Relaxed point defects in SrRb4O4 (Cccm)

Each is one defect in a periodic cell, named by the atoms that it adds and removes. Nearby atoms may have rearranged, and its site needn't be the most stable one. Unless it was free, the lattice is the bulk crystal's, which may come from another functional.

One Rb vacancy (O24Rb23Sr6, charge -1), loosely relaxed in r2SCAN:
53
Lattice="6.7266 0 -6.8359 -3.3633 -9.2283 -6.8359 -3.3633 9.2283 -6.8359" pbc="T T T"
Sr -0.001 -0.035 -18.795
O 1.188 -1.281 -17.093
O -1.242 1.22 -17.125
Rb -0.026 -3.436 -15.357
Sr -0.017 -0.018 -15.414
Rb 0.074 3.369 -15.387
O 2.175 -3.942 -13.665
O -1.168 -1.268 -13.658
O 1.121 1.229 -13.702
O -2.121 4.003 -13.687
O 2.18 7.95 -13.681
O 1.266 -5.15 -13.618
Rb 0.039 -7.193 -12.267
Rb 3.356 -5.835 -11.962
Rb -3.357 -2.008 -11.965
Rb 3.359 -1.996 -11.967
Sr 0.024 0.014 -11.96
Rb 0.078 3.398 -12.002
Rb 3.361 5.777 -11.968
Rb -0.009 7.224 -11.966
Rb 0.008 -3.393 -11.939
Rb -3.406 2.035 -11.653
O 4.549 -3.936 -10.267
O -4.634 4.083 -10.32
O 1.163 5.35 -10.276
O -1.247 -5.227 -10.245
O -2.148 -4.004 -10.241
O 1.257 -1.21 -10.232
O -1.137 1.267 -10.235
O 2.046 4.128 -10.229
Rb 2.988 1.684 -9.64
Rb -0.001 -3.4 -8.552
Rb -3.392 -2.069 -8.573
Sr -0.006 -0.004 -8.556
Rb -3.335 5.79 -8.581
Rb 0.001 7.277 -8.55
Rb -0.001 -7.151 -8.548
Rb -3.437 -5.863 -8.545
Rb 3.388 -2.067 -8.525
Rb -0.002 3.459 -8.549
Rb -2.986 1.679 -7.434
O 2.144 -4.004 -6.851
O -1.253 -1.207 -6.862
O 1.13 1.261 -6.862
O -2.047 4.128 -6.867
O -2.134 -8.008 -6.808
O -1.162 5.349 -6.82
Rb -0.014 -3.391 -5.161
Sr -0.03 0.017 -5.12
Rb -0.085 3.399 -5.087
O 1.17 -1.272 -3.442
O -1.132 1.231 -3.394
Sr 0.014 -0.018 -1.699

One Sr vacancy (O24Rb24Sr5, charge -2), relaxed in r2SCAN:
53
Lattice="6.7266 0 -6.8359 -3.3633 -9.2283 -6.8359 -3.3633 9.2283 -6.8359" pbc="T T T"
O -1.38 1.286 -16.806
O 1.459 -1.439 -16.733
Sr 0.05 -0.021 -15.486
Rb -0.006 3.366 -15.358
Rb 0.052 -3.457 -15.338
O 1.227 1.334 -13.662
O 1.215 -5.403 -13.632
O -1.114 -1.262 -13.64
O -2.133 4.049 -13.631
O 2.163 -4.228 -13.52
Rb 3.365 -6.484 -11.96
Rb -0.013 -3.429 -12
Rb 3.365 -2.256 -11.961
Sr 0.058 0.039 -11.999
Rb -3.4 1.873 -12.042
Rb 3.367 2.3 -11.964
Rb 3.366 6.44 -11.963
Rb 0.055 7.329 -12.021
Rb 0.044 -7.359 -11.882
Rb -3.412 -1.895 -11.904
Rb 0.001 3.486 -11.942
O 4.566 -4.228 -10.404
O -1.228 -5.18 -10.293
O -2.126 -3.961 -10.281
O 1.173 -1.268 -10.269
O -1.126 1.305 -10.252
O -4.575 3.826 -10.291
O 2.143 4.16 -10.319
O 1.234 5.375 -10.249
Rb 3.296 -2.259 -8.679
Rb -3.353 -5.862 -8.565
Rb -3.349 1.96 -8.566
Rb -3.408 5.774 -8.59
Rb 0.002 -6.95 -8.545
Rb 0.003 -3.392 -8.546
Sr 0.002 0.011 -8.547
Rb 3.357 1.958 -8.527
Rb 0.007 3.544 -8.543
Rb 0.004 7.485 -8.546
Rb -3.291 -2.26 -8.408
O 5.274 -1.44 -7.188
O -1.981 -7.938 -7.115
O 2.13 -3.962 -6.805
O -1.164 -1.268 -6.82
O 1.128 1.306 -6.835
O -2.134 4.161 -6.774
O -1.225 5.375 -6.842
Rb 0.013 -3.427 -5.089
Sr -0.055 0.038 -5.084
Rb 0.001 3.487 -5.142
O 1.127 -1.259 -3.451
O -1.225 1.334 -3.427
Sr -0.046 -0.023 -1.606

One Sr vacancy (O24Rb24Sr5, charge -1, atomic moments summing to 0.9 μB), loosely relaxed in r2SCAN:
53
Lattice="6.7266 0 -6.8359 -3.3633 -9.2283 -6.8359 -3.3633 9.2283 -6.8359" pbc="T T T"
O 1.441 -1.384 -16.75
O -1.39 1.322 -16.825
Sr 0.057 -0.01 -15.435
Rb 0.057 -3.458 -15.338
Rb 0.025 3.395 -15.33
O -1.124 -1.241 -13.655
O 1.221 1.317 -13.665
O 1.222 -5.393 -13.629
O -2.138 4.012 -13.647
O 2.166 -4.222 -13.526
Rb 3.365 -6.392 -11.959
Rb -0.007 -3.431 -11.985
Rb 3.366 -2.234 -11.96
Sr 0.054 0.035 -11.978
Rb -3.347 1.92 -11.993
Rb 3.367 2.292 -11.964
Rb 3.367 6.411 -11.964
Rb 0.031 7.316 -12.029
Rb -0.012 -7.312 -11.934
Rb -3.384 -1.911 -11.895
Rb 0.007 3.486 -11.933
O 4.563 -4.223 -10.403
O -1.225 -5.215 -10.275
O -2.114 -3.993 -10.272
O 1.178 -1.272 -10.264
O -1.128 1.304 -10.251
O -4.583 3.835 -10.293
O 2.151 4.164 -10.319
O 1.242 5.373 -10.241
Rb 3.287 -2.235 -8.664
Rb -3.384 -5.837 -8.591
Rb -3.406 5.768 -8.594
Rb 0 -7.081 -8.547
Rb 0.002 -3.411 -8.543
Sr -0.001 0.002 -8.543
Rb -3.335 1.962 -8.545
Rb 3.341 1.959 -8.548
Rb 0.007 3.525 -8.542
Rb 0.007 7.365 -8.545
Rb -3.287 -2.237 -8.421
O 5.297 -1.395 -7.179
O -1.976 -7.896 -7.1
O 2.118 -3.993 -6.815
O -1.176 -1.278 -6.826
O 1.133 1.303 -6.835
O -2.141 4.166 -6.772
O -1.23 5.372 -6.845
Rb -0.007 3.481 -5.15
Rb 0.01 -3.431 -5.104
Sr -0.053 0.032 -5.11
O 1.137 -1.236 -3.435
O -1.22 1.311 -3.422
Sr -0.052 -0.013 -1.653

One O vacancy (O23Rb24Sr6, charge +2), loosely relaxed in r2SCAN:
53
Lattice="6.7266 0 -6.8359 -3.3633 -9.2283 -6.8359 -3.3633 9.2283 -6.8359" pbc="T T T"
Sr -0.13 -0.035 -18.568
O 1.158 -1.224 -17.074
O -1.206 1.301 -17.016
Rb -0.026 -3.385 -15.348
Sr -0.011 0.007 -15.272
Rb 0.171 3.405 -15.257
O 1.251 -5.263 -13.678
O 2.147 -4.038 -13.688
O -2.11 3.971 -13.692
O 2.276 8.197 -13.654
O -1.312 -1.185 -13.634
O 1.233 1.194 -13.621
Rb -0.036 -7.234 -12.024
Rb 0 -3.427 -11.958
Rb 3.361 -1.947 -11.983
Rb 0.065 3.405 -11.95
Rb 3.384 5.806 -11.997
Rb -0.03 7.151 -11.994
Rb -3.347 -2.164 -11.918
Sr -0.009 -0.021 -11.924
Rb 3.371 2.061 -11.949
Rb 3.169 -5.665 -11.756
Rb -3.202 2.1 -11.848
O -2.119 -4.064 -10.281
O -1.19 1.307 -10.279
O -4.596 3.986 -10.337
O 1.267 5.257 -10.283
O -1.237 -5.29 -10.191
O 4.621 -4.005 -10.218
O 1.195 -1.299 -10.247
O 2.173 4.046 -10.247
Rb -3.545 -5.736 -8.729
Rb 0.144 -7.096 -8.61
Rb -0.011 -3.389 -8.554
Rb 3.338 -2.064 -8.553
Sr 0 0.013 -8.597
Rb 3.308 2.033 -8.588
Rb 0.007 3.408 -8.588
Rb -3.299 5.751 -8.588
Rb 0.023 7.095 -8.571
Rb -3.37 -2.031 -8.542
Rb -3.295 1.949 -8.46
O -1.208 -1.232 -6.9
O 1.228 1.224 -6.886
O 2.128 -4.025 -6.828
O -2.114 3.987 -6.848
O -1.213 5.205 -6.843
Rb -0.049 -3.393 -5.187
Sr 0.006 -0.011 -5.237
Rb 0.064 3.358 -5.225
O -1.211 1.21 -3.474
O 1.189 -1.259 -3.448
Sr -0.114 -0.093 -1.938

One O vacancy (O23Rb24Sr6, charge +1, atomic moments summing to 0.3 μB), loosely relaxed in r2SCAN:
53
Lattice="6.7266 0 -6.8359 -3.3633 -9.2283 -6.8359 -3.3633 9.2283 -6.8359" pbc="T T T"
Sr -0.078 -0.059 -18.666
O 1.143 -1.267 -17.074
O -1.193 1.26 -17.07
Rb -0.025 -3.4 -15.362
Sr -0.009 -0.007 -15.321
Rb 0.137 3.407 -15.287
O 1.237 -5.249 -13.675
O 2.136 -4.026 -13.683
O -2.095 4.006 -13.693
O 2.197 8.082 -13.662
O -1.227 -1.251 -13.649
O 1.225 1.218 -13.642
Rb -0.019 -7.231 -12.012
Rb 0.002 -3.415 -11.968
Rb -3.358 -2.089 -11.951
Rb 3.356 -1.977 -11.977
Rb 0.053 3.404 -11.959
Rb 3.374 5.797 -11.982
Rb -0.027 7.162 -11.97
Sr 0.003 -0.017 -11.946
Rb 3.374 2.043 -11.946
Rb -3.223 2.144 -11.874
Rb 3.228 -5.716 -11.817
O -2.128 -4.022 -10.287
O 1.201 -1.271 -10.25
O -1.179 1.284 -10.268
O -4.592 4.004 -10.302
O 2.155 4.017 -10.252
O 1.25 5.233 -10.274
O -1.234 -5.243 -10.224
O 4.61 -3.997 -10.214
Rb -3.488 -5.753 -8.674
Rb 0.144 -7.069 -8.615
Rb -0.002 -3.381 -8.556
Sr 0.009 0.012 -8.572
Rb 3.328 2.028 -8.571
Rb 0.009 3.405 -8.571
Rb -3.322 5.772 -8.567
Rb 0.015 7.157 -8.557
Rb -3.383 -2.042 -8.549
Rb 3.355 -2.049 -8.548
Rb -3.311 1.963 -8.482
O -1.226 -1.23 -6.89
O 1.218 1.235 -6.858
O 2.151 -3.996 -6.828
O -2.114 3.98 -6.843
O -1.216 5.201 -6.838
Rb -0.05 -3.394 -5.179
Sr -0.013 -0.014 -5.196
Rb 0.048 3.372 -5.192
O 1.14 -1.291 -3.448
O -1.212 1.205 -3.44
Sr -0.084 -0.086 -1.847

One O vacancy (O23Rb24Sr6, charge -1, atomic moments summing to 0.5 μB), loosely relaxed in r2SCAN:
53
Lattice="6.7266 0 -6.8359 -3.3633 -9.2283 -6.8359 -3.3633 9.2283 -6.8359" pbc="T T T"
Sr 0.066 -0.001 -18.794
O 1.21 -1.265 -17.062
O -1.189 1.239 -17.135
Rb 0.002 -3.384 -15.386
Sr -0.012 0.014 -15.383
Rb -0.122 3.471 -15.344
O 1.234 -5.225 -13.689
O 2.142 -4.008 -13.688
O -1.202 -1.268 -13.675
O 1.189 1.256 -13.679
O -2.322 3.743 -13.664
O 2.246 7.998 -13.675
Rb 3.39 -5.828 -11.965
Rb 3.368 -2.074 -12.016
Sr -0.013 0.019 -11.963
Rb 3.324 2.032 -11.973
Rb -0.109 3.46 -12.008
Rb 3.332 5.807 -11.978
Rb -0.006 -7.144 -11.949
Rb 0.026 -3.38 -11.95
Rb -3.363 -2.049 -11.949
Rb -3.418 1.993 -11.947
Rb 0.174 7.468 -11.823
O -1.233 -5.22 -10.297
O -2.122 -3.994 -10.257
O 4.578 -3.983 -10.267
O 1.223 -1.236 -10.305
O -1.182 1.22 -10.206
O -4.639 4.008 -10.204
O 2.101 4.006 -10.244
O 1.206 5.231 -10.249
Rb 3.551 -1.751 -8.707
Rb -3.328 -2.034 -8.56
Rb -3.402 2.048 -8.569
Rb -0.04 3.372 -8.564
Rb -0.045 -7.253 -8.539
Rb -3.311 -5.82 -8.526
Rb 0.089 -3.514 -8.497
Sr 0.037 -0.049 -8.537
Rb 3.349 2.091 -8.544
Rb -3.382 5.824 -8.547
Rb -0.032 7.145 -8.498
O -2.202 -7.968 -6.834
O -1.181 -1.292 -6.841
O 1.173 1.288 -6.822
O -2.147 3.995 -6.831
O -1.234 5.209 -6.825
Rb 0.068 -3.518 -5.16
Sr 0.009 -0.051 -5.131
Rb -0.035 3.376 -5.112
O 1.219 -1.253 -3.391
O -1.228 1.218 -3.428
Sr 0.035 0.024 -1.719

One interstitial Rb atom (O24Rb25Sr6, charge +1), loosely relaxed in r2SCAN:
55
Lattice="6.7266 0 -6.8359 -3.3633 -9.2283 -6.8359 -3.3633 9.2283 -6.8359" pbc="T T T"
Sr 0.013 0.024 -18.768
O 1.253 -1.175 -17.081
O -1.22 1.209 -17.033
Rb 0.325 -3.372 -15.592
Rb -0.042 3.384 -15.392
Sr -0.038 -0.077 -15.346
O 1.295 -5.13 -13.675
O 2.267 -3.955 -13.683
O -1.075 -1.56 -13.656
O 1.078 1.219 -13.638
O -2.171 4.006 -13.65
O 2.171 7.968 -13.616
Rb -1.671 -4.643 -13.423
Rb 0.023 3.398 -12.012
Rb 3.269 5.806 -11.999
Rb 0.018 -7.341 -11.918
Rb 3.365 -5.831 -11.921
Rb -3.362 -1.921 -11.931
Rb 3.582 -1.873 -11.878
Sr -0.065 -0.106 -11.942
Rb 3.158 1.848 -11.866
Rb -3.406 2.082 -11.925
Rb 0.029 7.134 -11.918
Rb 0.578 -3.37 -11.6
O -1.251 -5.248 -10.484
O -2.075 -3.979 -10.498
O -1.333 1.105 -10.27
O 4.59 -3.982 -10.239
O 1.342 -1.054 -10.192
O -4.601 4.027 -10.21
O 2.104 3.951 -10.124
O 1.24 5.195 -10.113
Rb -0.363 3.356 -8.764
Rb -0.009 -7.192 -8.545
Rb 3.376 -2.045 -8.492
Rb -3.276 -1.88 -8.53
Sr 0.043 0.108 -8.521
Rb -3.494 1.996 -8.507
Rb 3.387 1.994 -8.487
Rb -3.361 5.857 -8.531
Rb 0.009 7.2 -8.526
Rb -3.188 -5.776 -8.442
Rb -0.147 -3.417 -8.433
O 2.102 -4.01 -6.853
O -2.176 -7.946 -6.832
O -1.073 -1.224 -6.827
O 1.063 1.574 -6.791
O -2.24 3.98 -6.84
O -1.252 5.14 -6.793
Rb 0.059 -3.376 -5.056
Sr 0.055 0.081 -5.108
Rb -0.565 3.383 -4.753
O 1.28 -1.173 -3.42
O -1.317 1.09 -3.375
Sr -0.008 -0.021 -1.687

One interstitial Sr atom (O24Rb24Sr7, charge +2), loosely relaxed in r2SCAN:
55
Lattice="6.7266 0 -6.8359 -3.3633 -9.2283 -6.8359 -3.3633 9.2283 -6.8359" pbc="T T T"
Sr 0.151 -0.088 -18.956
O -1.027 1.206 -17.264
O 1.211 -1.469 -17.236
Rb 1.608 -4.179 -16.672
Sr 0.008 -0.188 -15.546
Rb 0.126 3.273 -15.478
Rb -1.03 -3.699 -14.768
Rb -3.803 -1.453 -14.84
O 1.395 -5.229 -13.991
O 2.225 -3.96 -13.928
O 1.439 0.948 -13.901
O -5.314 1.011 -13.886
O -2.117 3.878 -13.806
O -1.267 -1.178 -13.72
Rb 3.171 5.827 -12.311
Rb 0.251 -7.402 -12.225
Rb 0.1 3.325 -12.152
Sr 0.132 -0.075 -12.105
Rb -3.252 1.93 -12.12
Rb 3.445 1.96 -12.103
Rb 3.443 -5.839 -12.003
Rb 0.423 -3.575 -11.858
Rb 3.597 -2.09 -11.836
Rb 0.082 7.223 -11.704
Rb -2.983 -1.911 -11.601
O -1.143 -5.509 -10.634
O -2.055 -4.302 -10.647
O -1.11 1.164 -10.385
O 1.299 5.154 -10.445
O 4.722 -4.079 -10.289
O 1.294 -1.301 -10.301
O -4.466 3.935 -10.322
O 2.233 3.974 -10.304
Rb 0.225 -7.29 -8.772
Rb -0.142 3.429 -8.835
Rb -3.266 2.043 -8.668
Rb 3.41 2.032 -8.71
Rb -3.17 5.774 -8.723
Rb -0.101 -3.444 -8.592
Sr 0.11 0.033 -8.645
Rb 3.38 -2.232 -8.455
Rb -2.803 -5.849 -8.405
Rb -3.613 -1.447 -8.151
O 2.139 -4.133 -6.989
O 5.495 -1.136 -6.989
O -1.089 -1.24 -6.94
O 1.116 1.539 -6.853
O -1.862 3.926 -6.659
O -0.931 5.13 -6.641
Sr 0.095 -0.024 -5.265
Sr 0.193 3.269 -5.312
Rb 0.108 -3.484 -5.236
O -0.891 1.647 -3.732
O 1.122 -1.255 -3.467
Sr -0.076 0.105 -1.875

One interstitial O atom (O25Rb24Sr6, charge -2), loosely relaxed in r2SCAN:
55
Lattice="6.7266 0 -6.8359 -3.3633 -9.2283 -6.8359 -3.3633 9.2283 -6.8359" pbc="T T T"
Sr 0.12 0.021 -18.776
O -1.148 1.238 -17.08
O 1.287 -1.237 -17.039
Rb 0.055 -3.39 -15.35
Sr 0.07 0.012 -15.35
Rb 0.188 3.408 -15.351
O 1.23 -5.287 -13.663
O -1.133 -1.263 -13.68
O 1.262 1.243 -13.668
O -1.955 3.931 -13.665
O -1.057 5.157 -13.656
O 2.137 -4.068 -13.636
O 2.303 8.012 -13.6
Rb -0.014 -3.443 -11.968
Rb 3.511 1.982 -12.011
Rb -0.062 7.415 -12.041
Rb -0.008 -7.343 -11.945
Rb 3.39 -5.853 -11.934
Rb 3.472 -2.138 -11.91
Rb -3.282 -1.967 -11.919
Sr 0.096 -0.033 -11.932
Rb -3.251 2.081 -11.914
Rb 0.169 3.379 -11.922
Rb 3.283 5.912 -11.882
O -1.25 -5.307 -10.32
O 4.669 -4.036 -10.329
O 1.205 -1.373 -10.318
O -1.119 1.229 -10.329
O -4.507 3.983 -10.269
O -2.099 -4.054 -10.209
O 2.134 4.019 -10.098
O 1.232 5.241 -10.142
Rb 0.203 -3.509 -8.596
Rb 3.332 1.977 -8.562
Rb 0.049 7.22 -8.564
Rb 0.101 -7.172 -8.518
Rb -3.313 -5.862 -8.5
Rb -3.245 -2.127 -8.483
Rb 3.312 -1.72 -8.458
Rb -3.19 1.991 -8.462
Rb -0.179 3.451 -8.493
Rb -3.434 5.941 -8.543
Sr -0.031 -0.068 -8.377
O -2.044 -7.928 -6.792
O -1.045 -1.754 -6.827
O 1.916 0.191 -6.826
O -1.068 1.431 -6.804
O -2.203 4.313 -6.801
O -1.255 5.492 -6.766
Sr -0.043 -0.064 -5.252
Rb 0.233 -3.465 -5.072
Rb -0.22 3.444 -5.077
O 1.25 -1.227 -3.339
O -1.199 1.222 -3.273
Sr 0.094 0.021 -1.684

One interstitial O atom (O25Rb24Sr6, charge -1, atomic moments summing to 0.8 μB), loosely relaxed in r2SCAN:
55
Lattice="6.7266 0 -6.8359 -3.3633 -9.2283 -6.8359 -3.3633 9.2283 -6.8359" pbc="T T T"
Sr 0.129 -0.005 -18.771
O -1.144 1.229 -17.088
O 1.284 -1.26 -17.034
Rb 0.053 -3.403 -15.352
Sr 0.038 -0.007 -15.351
Rb 0.124 3.433 -15.372
O 1.279 -5.238 -13.655
O -1.167 -1.274 -13.672
O 1.209 1.255 -13.673
O -2.015 4.004 -13.686
O 2.179 -4.018 -13.63
O 2.322 7.953 -13.603
Rb 0.009 -3.422 -11.964
Sr 0.064 -0.021 -11.951
Rb 0.125 3.429 -11.964
Rb -0.036 7.435 -12.013
Rb 0.075 -7.256 -11.939
Rb 3.418 -5.846 -11.936
Rb 3.441 -2.09 -11.891
Rb -3.312 -2.037 -11.941
Rb 3.417 1.964 -11.95
Rb -3.239 2.08 -11.939
Rb 3.327 5.834 -11.886
O -1.22 -5.271 -10.293
O 4.666 -4.005 -10.318
O 1.212 -1.321 -10.285
O -1.076 1.276 -10.312
O -4.52 4.006 -10.268
O -2.116 -4.048 -10.24
O 2.129 4 -10.125
O 1.225 5.219 -10.14
Rb 0.125 -3.453 -8.588
Rb 0.093 -7.181 -8.516
Rb -3.273 -5.842 -8.48
Rb -3.286 -2.068 -8.503
Sr 0.064 -0.023 -8.453
Rb -3.298 1.962 -8.528
Rb 3.442 2.024 -8.542
Rb -0.101 3.35 -8.52
Rb -3.391 5.849 -8.515
Rb 0.028 7.159 -8.547
Rb 3.329 -1.746 -8.432
O 2.242 -3.995 -6.852
O -2.039 -7.961 -6.79
O -1.057 -1.524 -6.824
O 1.851 0.429 -6.812
O -1.305 1.24 -6.808
O -2.136 4.114 -6.782
O -1.209 5.289 -6.768
Sr 0.048 -0.036 -5.172
Rb 0.167 -3.433 -5.082
Rb -0.098 3.333 -5.073
O 1.227 -1.286 -3.349
O -1.107 1.253 -3.292
Sr 0.111 -0.012 -1.668

Rb in place of one Sr atom (O24Rb25Sr5, charge -1), loosely relaxed in r2SCAN:
54
Lattice="6.7266 0 -6.8359 -3.3633 -9.2283 -6.8359 -3.3633 9.2283 -6.8359" pbc="T T T"
Rb -0.037 -0.063 -18.799
O -1.268 1.393 -16.853
O 1.288 -1.429 -16.813
Sr -0.006 -0.003 -15.368
Rb -0.031 -3.427 -15.331
Rb 0.024 3.409 -15.332
O 1.202 -5.27 -13.636
O 2.121 -4.064 -13.599
O -1.229 -1.249 -13.628
O 1.197 1.271 -13.63
O -2.153 4.039 -13.634
Rb 3.337 -5.981 -11.959
Rb -0.023 -3.374 -11.977
Rb 3.348 -2.058 -11.969
Sr -0.026 0.016 -11.966
Rb -3.413 1.986 -12.02
Rb 3.353 2.084 -11.965
Rb 3.349 5.907 -11.972
Rb 0.045 7.22 -12.014
Rb 0.025 -7.227 -11.894
Rb -3.431 -2.005 -11.916
Rb -0.028 3.412 -11.945
O -1.246 -5.181 -10.29
O 4.58 -4.071 -10.325
O -2.149 -3.966 -10.286
O 1.163 -1.238 -10.268
O -4.594 3.949 -10.296
O 2.124 4.026 -10.273
O 1.219 5.246 -10.258
O -1.209 1.288 -10.243
Rb -3.414 -5.809 -8.584
Rb -0.014 -3.385 -8.55
Rb 3.295 -2.159 -8.632
Rb -3.399 2.007 -8.559
Rb -3.34 5.791 -8.604
Rb -0.007 7.293 -8.553
Rb -0.01 -7.022 -8.55
Rb -3.316 -2.149 -8.458
Sr -0.012 0.01 -8.542
Rb 3.38 2.007 -8.525
Rb 0.001 3.439 -8.538
O -2.12 -7.827 -7.062
O 5.415 -1.453 -7.12
O 2.115 -3.977 -6.792
O -1.177 -1.248 -6.818
O 1.189 1.292 -6.841
O -2.139 4.025 -6.826
O -1.234 5.245 -6.833
Rb -0.017 -3.381 -5.126
Sr 0.003 0.023 -5.137
Rb -0.008 3.421 -5.133
O 1.198 -1.245 -3.468
O -1.213 1.259 -3.457
Sr -0.015 -0.005 -1.701

Rb in place of one O atom (O23Rb25Sr6, charge +1), loosely relaxed in r2SCAN:
54
Lattice="6.7266 0 -6.8359 -3.3633 -9.2283 -6.8359 -3.3633 9.2283 -6.8359" pbc="T T T"
Sr 0.132 0.013 -18.824
O -1.259 1.135 -17.165
O 1.158 -1.305 -17.084
Rb -0.044 -3.426 -15.426
Sr -0.067 -0.091 -15.384
Rb -0.1 3.211 -15.427
O 1.189 -5.237 -13.714
O 2.093 -4.032 -13.721
O -1.231 -1.38 -13.689
O 1.146 1.126 -13.672
O -2.053 4.088 -13.655
O 2.161 7.976 -13.677
Rb 3.268 -2.176 -12.15
Rb -0.057 -7.034 -11.987
Rb 3.324 -5.829 -11.965
Rb -0.034 -3.44 -11.976
Sr -0.051 -0.117 -11.95
Rb 3.279 1.961 -11.977
Rb -3.34 2.166 -11.988
Rb 3.309 5.795 -11.953
Rb -3.402 -2.089 -11.937
Rb -0.056 3.201 -11.929
Rb 0.522 8.147 -11.222
O -1.315 -5.249 -10.303
O -2.209 -4.03 -10.289
O 2.012 4.026 -10.281
O 1.09 5.231 -10.35
O 1.254 -1.273 -10.236
O -1.239 1.14 -10.236
O -4.725 4.029 -10.169
O 4.453 -3.98 -10.134
Rb 3.846 -1.132 -9.223
Rb -3.395 -5.863 -8.553
Rb -0.063 -3.475 -8.588
Rb -3.353 -2.021 -8.606
Rb -3.457 1.964 -8.596
Rb 3.276 2.204 -8.566
Rb -0.103 3.335 -8.555
Rb 0.023 -7.078 -8.496
Sr 0.005 -0.06 -8.54
Rb -3.421 5.787 -8.523
Rb -0.11 6.919 -8.378
O -2.116 -7.932 -6.842
Rb 2.918 -3.023 -6.767
O -1.118 -1.379 -6.813
O 1.213 1.207 -6.827
O -2.257 3.901 -6.82
O -1.337 5.099 -6.804
Rb -0.094 -3.474 -5.058
Sr 0.004 -0.056 -5.124
Rb -0.122 3.319 -5.094
O 1.27 -1.272 -3.44
O -1.29 1.066 -3.361
Sr 0.141 -0.004 -1.691

Sr in place of one Rb atom (O24Rb23Sr7, charge +1), relaxed in r2SCAN:
54
Lattice="6.7266 0 -6.8359 -3.3633 -9.2283 -6.8359 -3.3633 9.2283 -6.8359" pbc="T T T"
Sr -0.009 -0.042 -18.8
O -1.002 1.569 -17.255
O 1.17 -1.245 -17.054
Sr -0.017 0.088 -15.411
Rb 0.085 -3.432 -15.312
Rb 0.116 3.471 -15.266
O -1.212 -1.213 -13.734
O 1.2 1.235 -13.678
O -2.104 4.018 -13.685
O 2.187 7.978 -13.721
O 1.366 -5.341 -13.436
O 2.297 -4.143 -13.427
Sr 3.353 -5.912 -11.959
Rb -3.362 -2.073 -11.964
Rb 3.352 -1.955 -11.967
Sr -0.005 -0.011 -11.972
Rb -3.299 1.987 -12
Rb 3.353 2.031 -11.962
Rb 3.353 5.801 -11.972
Rb -0.018 7.157 -11.969
Rb -0.09 -7.24 -11.925
Rb 0.018 -3.403 -11.931
Rb 0.017 3.41 -11.91
O 4.416 -4.142 -10.493
O -4.744 3.887 -10.493
O -2.153 -3.978 -10.287
O 1.192 -1.245 -10.251
O -1.199 1.254 -10.269
O -1.272 -5.209 -10.246
O 2.185 4.001 -10.204
O 1.288 5.223 -10.197
Rb -3.479 -5.76 -8.647
Rb 0.001 -3.38 -8.554
Rb 3.34 -2.016 -8.569
Sr -0.003 0.013 -8.551
Rb -3.365 1.997 -8.571
Rb -3.445 5.795 -8.631
Rb -0.004 -7.059 -8.545
Rb -3.35 -2.012 -8.534
Rb 3.36 1.997 -8.518
Rb 0.004 3.39 -8.538
Rb -0.004 7.096 -8.55
O -2.195 3.999 -6.896
O -1.298 5.221 -6.894
O 2.141 -3.981 -6.796
O -1.198 -1.247 -6.847
O 1.182 1.257 -6.824
O -2.382 -7.657 -6.665
Rb -0.043 -3.407 -5.175
Rb -0.042 3.411 -5.166
Sr -0.004 -0.007 -5.118
O 1.207 -1.209 -3.364
O -1.216 1.231 -3.413
Sr 0.013 0.092 -1.687

Sr in place of one O atom (O23Rb24Sr7, charge +2), relaxed in r2SCAN:
54
Lattice="6.7266 0 -6.8359 -3.3633 -9.2283 -6.8359 -3.3633 9.2283 -6.8359" pbc="T T T"
Sr -0.178 -0.233 -18.845
O 1.386 -1.066 -17.175
O -1.404 0.936 -17.145
O 1.847 4.098 -16.579
Rb -0.831 3.224 -15.543
Sr 0.046 0.024 -15.418
Rb 0.067 -3.378 -15.331
Sr 1.266 5.366 -14.438
O 2.14 7.476 -13.78
O -1.136 -1.243 -13.662
O 0.861 1.622 -13.747
O 1.295 -5.188 -13.617
O 2.223 -3.996 -13.628
Rb 0.033 -7.115 -12.075
Sr -0.1 0.166 -11.993
Rb 3.2 2.043 -11.982
Rb 3.435 -5.844 -11.932
Rb 0.075 -3.368 -11.935
Rb -3.219 -2.297 -11.857
Rb -0.265 3.514 -11.828
Rb 3.573 5.77 -11.813
Rb 3.384 -1.911 -11.672
Rb -3.738 1.12 -11.742
Rb 0.016 7.314 -11.745
O 1.018 -1.104 -10.273
O -1.397 1.334 -10.274
O 2.075 4.041 -10.279
O -1.124 -5.374 -10.169
O -2.022 -4.156 -10.208
O 1.227 5.287 -10.209
O 4.532 -3.824 -10.062
Rb -2.604 5.658 -9.081
Rb -0.531 -7.938 -8.917
Rb 0.191 -3.363 -8.663
Sr -0.262 0.049 -8.571
Rb 3.373 2.262 -8.61
Rb -3.35 -5.907 -8.504
Rb -3.281 -2.163 -8.451
Rb -3.534 2.125 -8.508
Rb 0.063 3.346 -8.474
Rb 0.172 7.193 -8.406
Rb 2.848 -1.093 -8.172
O 2.425 -3.751 -6.917
O 1.227 1.129 -6.926
O -2.186 4.03 -6.87
O -2.48 -8.107 -6.831
O -1.143 -1.407 -6.791
O -1.183 5.164 -6.787
Rb -0.162 -3.6 -5.402
Sr 0.013 -0.046 -5.14
Rb -0.022 3.287 -5.067
O -1.375 1.109 -3.465
O 1.292 -1.046 -3.328
Sr -0.255 -0.185 -1.732
